Relaxed structures from a DFT study of an O vacancy near the interface of Al2O3 on Si(001)

They can include metastable forms and reference structures, such as a clean host or a free molecule. Learned potentials proposed many of the starting structures, and made any amorphous part.

A periodic cell (Al108H8O185Si208), relaxed in HSE06:
509
Lattice="10.8885 10.8885 0 -10.8885 10.8885 0 0.0498 0.3116 31.9149" pbc="T T T"
O 1.419 4.221 0.086
O -6.873 7.088 0.129
O 4.015 7.091 0.131
O 1.409 15.115 0.091
Si -2.525 2.579 0.549
Si 0.215 5.283 0.544
Si -5.797 5.92 0.541
Si 5.091 5.922 0.535
Si -4.889 10.424 0.501
Si 5.996 10.423 0.506
Si 0.208 16.18 0.547
Si -2.524 13.475 0.551
Si -0.199 0.46 0.682
Si 2.539 3.177 0.725
Si -7.87 8.245 0.724
Si 3.021 8.244 0.741
Si -3.162 8.768 0.665
Si 7.725 8.768 0.665
Si -0.202 11.351 0.686
Si 2.532 14.07 0.725
Si 1.363 6.952 1.821
Si -4.022 12.226 1.839
Si 6.865 12.224 1.842
Si 1.363 17.845 1.818
Si -1.346 4.166 1.89
Si -4.103 6.977 1.851
Si 6.785 6.977 1.85
Si -1.403 9.712 1.893
Si 9.487 9.712 1.891
Si -1.347 15.058 1.896
Si 1.412 1.549 1.99
Si 4.095 4.34 1.984
Si -6.593 9.671 1.998
Si 4.3 9.671 2.01
Si 1.411 12.439 1.991
Si 4.092 15.228 1.986
Si -2.702 5.596 3.177
Si 0.024 8.32 3.183
Si -8.054 11.039 3.246
Si 2.834 11.041 3.248
Si -5.378 13.727 3.155
Si 5.509 13.727 3.155
Si -2.704 16.487 3.179
Si 0.025 19.21 3.183
Si -0.012 2.862 3.34
Si 2.699 5.657 3.32
Si -0.011 13.752 3.342
Si 2.696 16.548 3.318
Si -5.361 8.272 3.381
Si 5.532 8.269 3.387
Si -2.69 11.034 3.358
Si 8.2 11.032 3.358
Si -4.044 4.217 4.551
Si -1.341 6.963 4.567
Si -9.476 9.674 4.56
Si 1.412 9.673 4.561
Si -6.738 12.429 4.601
Si 4.15 12.429 4.604
Si -4.044 15.106 4.553
Si -1.341 17.853 4.567
Si -1.335 1.505 4.698
Si 1.373 4.25 4.652
Si -6.794 6.961 4.68
Si 4.095 6.959 4.683
Si -4.017 9.647 4.709
Si 6.876 9.646 4.712
Si -1.335 12.394 4.699
Si 1.373 15.14 4.652
Si 0.068 0.128 5.972
Si -2.706 2.898 5.991
Si 2.765 2.877 5.971
Si -5.404 5.564 5.955
Si 0.014 5.621 5.979
Si 5.485 5.562 5.958
Si -8.147 8.34 5.992
Si -2.65 8.289 6.018
Si 2.742 8.34 5.993
Si 8.242 8.289 6.021
Si 0.067 11.017 5.972
Si -5.405 11.053 5.994
Si 5.485 11.053 5.995
Si -2.706 13.787 5.992
Si 2.765 13.768 5.972
Si 0.014 16.51 5.98
Si 1.411 1.501 7.335
Si 4.128 4.228 7.329
Si -1.334 4.251 7.344
Si -4.046 6.925 7.336
Si 6.844 6.925 7.338
Si 1.392 6.97 7.347
Si -6.779 9.69 7.346
Si -1.285 9.671 7.344
Si 4.111 9.69 7.348
Si 9.606 9.671 7.347
Si 1.411 12.392 7.334
Si -1.333 15.141 7.345
Si 4.128 15.119 7.329
Si 1.392 17.859 7.347
Si -4.046 12.412 7.359
Si 6.844 12.412 7.359
Si 0.033 2.866 8.688
Si -2.682 5.597 8.718
Si 2.776 5.596 8.685
Si -5.406 8.311 8.687
Si 0.053 8.33 8.718
Si 5.485 8.312 8.688
Si -8.134 11.034 8.715
Si -2.654 11.04 8.692
Si 2.755 11.036 8.715
Si 8.236 11.039 8.693
Si -5.415 13.775 8.705
Si 0.034 13.757 8.688
Si 5.474 13.777 8.704
Si -2.681 16.486 8.72
Si 2.776 16.485 8.685
Si 0.055 19.219 8.72
Si 1.404 4.232 10.029
Si -4.019 9.669 10.036
Si 6.872 9.67 10.039
Si -6.768 12.4 10.041
Si 4.121 12.404 10.041
Si 1.405 15.123 10.031
Si -1.314 1.509 10.087
Si -4.041 4.233 10.067
Si -6.752 6.945 10.066
Si 4.138 6.945 10.064
Si -1.323 6.986 10.054
Si -9.49 9.68 10.097
Si 1.396 9.681 10.093
Si -1.316 12.4 10.085
Si -4.041 15.121 10.066
Si -1.32 17.874 10.056
Si -2.708 2.863 11.438
Si 2.745 2.852 11.388
Si -5.351 5.617 11.441
Si 0.047 5.617 11.367
Si -8.122 8.298 11.425
Si -2.675 8.326 11.441
Si 2.767 8.299 11.418
Si 8.217 8.326 11.443
Si -5.363 11.065 11.365
Si 5.526 11.07 11.364
Si 2.747 13.744 11.391
Si -2.709 13.753 11.437
Si -5.351 16.504 11.441
Si 0.051 16.506 11.373
Si 0.034 0.143 11.478
Si 0.032 11.035 11.474
Si -1.344 4.295 12.702
Si -6.697 9.685 12.675
Si 4.188 9.691 12.668
Si -6.726 15.071 12.689
Si 4.165 15.074 12.694
Si -1.345 15.185 12.704
Si 1.409 1.521 12.813
Si 1.386 6.937 12.775
Si -1.364 9.69 12.847
Si -4.056 12.379 12.829
Si 1.405 12.413 12.81
Si 6.834 12.38 12.833
Si 1.387 17.826 12.787
Si -3.983 6.968 12.852
Si 9.53 9.684 12.854
Si -3.98 17.854 12.851
Si 2.825 5.522 14.004
Si 2.831 16.414 14.015
Si -0.044 2.946 14.056
Si -5.356 8.421 14.111
Si 5.531 8.423 14.097
Si -8.021 10.994 14.06
Si 2.863 10.997 14.055
Si -0.047 13.836 14.056
Si -2.604 5.576 14.222
Si -0.005 8.281 14.155
Si -5.437 13.758 14.161
Si 5.455 13.763 14.167
Si -2.602 16.465 14.229
Si -0.005 19.165 14.175
Si -2.735 11.046 14.269
Si 8.158 11.043 14.269
Si -6.725 6.966 15.277
Si 4.157 6.969 15.253
Si 1.447 4.19 15.359
Si -9.433 9.67 15.363
Si 1.446 9.673 15.352
Si 1.444 15.082 15.357
Si -1.385 1.66 15.517
Si 4.101 12.373 15.549
Si -1.387 12.548 15.516
Si -4.05 15.088 15.519
Si 6.843 15.094 15.529
Si -6.78 12.369 15.554
Si -1.279 6.948 15.672
Si -4.109 9.695 15.708
Si 6.778 9.686 15.699
Si -1.281 17.83 15.698
Si -10.416 11.493 16.396
Si 0.467 11.489 16.4
Si 5.698 5.903 16.635
Si 2.678 8.136 16.604
Si -8.726 13.174 16.563
Si 2.151 13.176 16.557
Si 2.687 19.027 16.627
Si -5.168 5.914 16.66
Si 0.525 5.807 16.752
Si 0.538 16.691 16.771
Si -2.89 8.122 17.017
Si -2.933 13.621 17.033
Si 7.959 13.62 17.037
Si -2.918 18.996 17.03
O 1.575 7.021 17.136
Si -5.283 11.326 17.089
Si 5.607 11.322 17.063
O 1.578 17.915 17.15
O -4.013 6.935 17.269
O -4.044 17.807 17.274
O -3.911 12.274 17.503
O 6.972 12.274 17.49
H 0.159 0.31 17.823
H 4.922 5.345 17.759
O -7.295 8.71 17.82
O 3.585 8.719 17.79
H 0.166 11.199 17.832
H 4.973 16.249 17.808
O 2.184 2.357 18.226
O 0.441 5.05 18.204
O 2.162 13.25 18.216
O 0.494 15.927 18.22
O -2.339 8.773 18.382
O 8.486 8.759 18.411
O -2.622 3.334 18.479
O -2.612 14.254 18.456
O -5.681 11.268 18.723
O 5.217 11.254 18.699
Al 1.057 3.626 19.244
O -9.414 10.034 19.292
O 1.523 10.046 19.317
Al -9.271 11.74 19.285
Al 1.633 11.756 19.304
Al 1.1 14.506 19.28
Al 3.712 8.278 19.449
Al -3.85 11.781 19.403
Al 7.024 11.781 19.387
Al -7.144 8.25 19.473
O 2.487 4.661 19.619
O -5.456 7.579 19.631
O 5.413 7.619 19.615
O -2.093 11.509 19.613
O 8.777 11.488 19.598
O 0.343 2.048 19.674
O 0.369 12.935 19.735
O 2.537 15.526 19.668
Al 1.146 6.042 19.759
O -5.491 15.591 19.828
O -2.987 16.517 19.845
Al 1.192 16.924 19.767
O -2.987 5.603 19.871
Al -2.223 9.642 19.927
Al 8.628 9.643 19.948
O 5.424 15.516 19.883
O 2.235 7.471 19.99
Al -4.651 17.045 20.043
O 2.253 18.362 20.02
Al -3.284 3.769 20.144
Al -4.66 6.11 20.077
O -0.207 7.203 20.107
Al -3.259 14.67 20.128
O -0.192 18.086 20.082
O -3.964 10.16 20.291
O 6.881 10.199 20.349
O -4.31 13.189 20.302
O 6.565 13.163 20.325
Al 0.858 8.782 20.361
Al -6.419 11.096 20.414
Al 4.456 11.106 20.374
Al 0.852 19.662 20.354
O -7.975 11.929 20.499
O 2.958 12.012 20.464
Al -1.058 1.595 20.618
Al 3.897 4.413 20.589
O 0.253 4.665 20.566
O 0.285 15.567 20.576
Al -1.778 6.62 20.71
O -6.573 9.4 20.693
O 4.274 9.421 20.68
Al -1.05 12.489 20.655
Al 3.93 15.11 20.666
Al -1.786 17.553 20.664
O -0.706 9.648 20.815
O -0.731 20.496 20.815
Al -4.83 8.71 20.962
Al 6.002 8.724 20.971
O -2.803 8.11 21.082
O -1.831 14.027 21.133
O -2.832 19.017 21.083
O -1.844 3.108 21.16
O -6.748 13.905 21.637
O -4.75 6.597 21.814
O 6.105 6.614 21.791
O -5.62 11.611 21.922
O 5.134 11.683 21.931
O -0.264 0.918 22.021
O 3.41 5.479 22.018
O -3.951 14.95 22.044
Al -0.455 4.416 22.143
O 1.381 9.18 22.108
O -0.313 11.83 22.116
Al -8.076 12.78 22.052
Al 3.015 12.845 22.053
Al -5.017 13.382 22.06
Al 5.841 13.408 22.064
O 6.925 14.934 22.07
Al -0.466 15.426 22.127
O 3.483 16.299 22.053
O 1.379 20.082 22.117
O -1.81 5.667 22.234
O -1.817 16.633 22.203
O 1.533 3.099 22.377
O 1.634 14.024 22.364
Al -0.223 10.02 22.537
Al -0.234 20.921 22.513
O -4.625 9.14 22.734
O 6.162 9.154 22.73
Al 4.656 6.453 22.758
Al 4.685 17.337 22.77
Al -2.67 8.44 22.892
Al 8.207 8.449 22.888
Al -4.17 10.935 22.922
Al 6.62 10.933 22.911
O -3.486 12.566 22.897
O 7.313 12.561 22.927
Al -2.529 14.022 22.933
Al -2.568 3.1 22.968
Al 2.174 4.625 22.981
Al 2.182 15.562 22.997
O 0.741 16.549 23.029
Al -3.646 5.567 23.112
O 0.715 5.573 23.052
Al -3.665 16.469 23.088
O -6.881 7.957 23.249
O -0.888 8.259 23.156
O 8.301 10.219 23.249
O -0.897 19.215 23.201
O 3.967 7.94 23.266
O -2.482 10.211 23.285
O -8.717 11.755 23.318
O 2.206 11.818 23.265
O -0.821 3.136 23.43
Al 2.402 8.718 23.413
Al -8.433 8.771 23.402
Al 0.547 12.836 23.381
O -0.764 14.141 23.369
Al 0.426 1.777 23.51
Al 0.008 6.958 23.945
O 5.179 13.621 23.927
O -3.247 18.048 23.95
O -3.217 7.141 23.966
O -5.569 13.617 23.964
O -5.391 16.446 23.986
O 5.51 16.452 24.019
Al 0.034 17.913 23.958
O -0.176 21.73 24.229
O -2.924 4.328 24.313
Al -5.877 9.177 24.268
Al 4.94 9.172 24.273
O -0.007 10.643 24.289
O -2.894 15.249 24.28
O 2.997 4.132 24.441
O -5.118 10.823 24.496
O 5.668 10.831 24.483
O 2.955 15.075 24.489
O 1.46 7.785 24.582
O 1.489 18.746 24.578
O 3.142 9.73 24.708
O -7.647 9.765 24.697
Al -6.126 15.082 24.703
Al 4.729 15.107 24.72
Al 9.104 10.488 24.819
Al -1.658 10.424 24.865
Al 2.012 11.287 25.006
Al -8.699 11.328 25.077
Al -5.772 12.307 25.082
Al 4.985 12.302 25.068
O 0.991 12.966 25.209
O 1.073 2.037 25.288
O -0.624 6.123 25.36
O -0.604 17.044 25.353
Al -2.013 5.044 25.601
Al 7.383 7.689 25.64
O -5.161 8.288 25.643
O 5.694 8.3 25.642
Al -2 15.962 25.579
Al -3.474 7.667 25.654
O -2.295 9.008 25.718
O 8.541 9.05 25.684
O 3.357 12.421 25.654
O -7.405 12.457 25.67
Al 2.35 3.134 25.849
Al 2.299 13.993 25.837
Al 1.992 8.435 26.194
O -2.293 11.454 26.19
O 8.515 11.492 26.168
Al 2.014 19.322 26.208
O -3.154 6.087 26.45
O -9.422 10.219 26.424
O -3.154 16.994 26.425
O 1.435 10.209 26.474
O 5.824 12.892 26.532
O -6.373 15.221 26.478
O 4.517 15.239 26.495
O 1.863 4.872 26.612
O -4.982 12.889 26.563
O 1.844 15.758 26.654
O -1.015 4.203 26.812
O 3.469 7.429 26.757
O -1.015 15.119 26.809
O 3.479 18.317 26.754
Al 0.284 5.734 26.921
Al 0.272 16.641 26.936
Al 3.423 5.697 27.062
Al 3.415 16.585 27.069
O 0.799 7.505 27.185
Al -3.499 12.235 27.17
Al 7.313 12.256 27.154
O 0.804 18.414 27.184
Al 8.22 9.765 27.341
Al -5.677 8.108 27.419
Al 5.183 8.112 27.418
Al -2.642 9.737 27.364
O -3.634 8.277 27.672
O 7.249 8.288 27.657
Al -10.463 10.859 27.731
O -8.108 13.749 27.709
Al -6.13 13.741 27.678
O 2.768 13.748 27.701
Al 4.731 13.759 27.688
Al 0.422 10.844 27.782
O -0.95 20.62 27.916
Al -1.231 2.958 27.988
O -0.946 9.715 27.982
Al -1.205 13.87 27.992
O 5.661 6.536 28.249
Al -3.265 6.58 28.173
O -3.817 10.874 28.214
O 7.04 10.888 28.204
O -2.91 13.524 28.166
O 7.942 13.527 28.153
Al -3.269 17.477 28.153
O -0.268 1.512 28.322
O -5.224 6.538 28.268
O -0.254 12.414 28.328
O -6.185 9.421 28.378
O 4.693 9.414 28.398
Al -0.236 8.122 28.492
O -1.455 17.786 28.526
Al -0.257 19.036 28.469
O -1.452 6.888 28.552
O 0.508 5.223 28.683
O 0.499 16.136 28.698
Al 1.915 4.194 28.777
O 3.338 5.262 28.831
O -6.435 12.235 28.782
O 4.444 12.244 28.792
Al 1.903 15.097 28.759
O 3.333 16.157 28.839
O -9.081 10.949 28.93
Al -8.164 12.432 28.946
Al 2.715 12.439 28.95
O 1.811 10.954 28.964
O -5.262 14.661 28.953
O 5.612 14.663 28.963
Al -5.414 10.744 29.124
Al 5.456 10.747 29.133
O -2.921 5.213 29.288
O -2.922 16.114 29.277
Al 5.018 5.392 29.412
Al 5.01 16.285 29.423
Al -3.577 14.52 29.524
Al 7.296 14.514 29.529
Al -1.073 5.398 29.62
Al -1.078 16.307 29.626
O -0.998 3.496 29.67
O -0.99 14.403 29.678
O 1.654 2.714 29.845
O 1.652 13.62 29.843
O 0.58 8.603 29.88
O 0.537 19.514 29.867
Al -0.017 2.084 30.16
Al -0.014 12.985 30.171
Al -9.49 9.958 30.376
Al 1.407 9.956 30.399
O -5.171 10.901 30.844
O 5.711 10.903 30.851
O -10.476 11.348 31.038
O 0.405 11.348 31.044
O -5.376 16.46 31.034
O 5.516 16.454 31.043
O -0.602 5.99 31.176
H -2.685 8.699 31.201
H 8.2 8.7 31.2
O 7.536 14.046 31.155
O -3.348 14.062 31.155
O -0.616 16.896 31.185
O -8.29 9.6 31.509
O 2.598 9.618 31.545
H -7.513 13.736 31.552
H 3.367 13.742 31.551
O -1.101 1.999 31.89
O -1.1 12.896 31.893
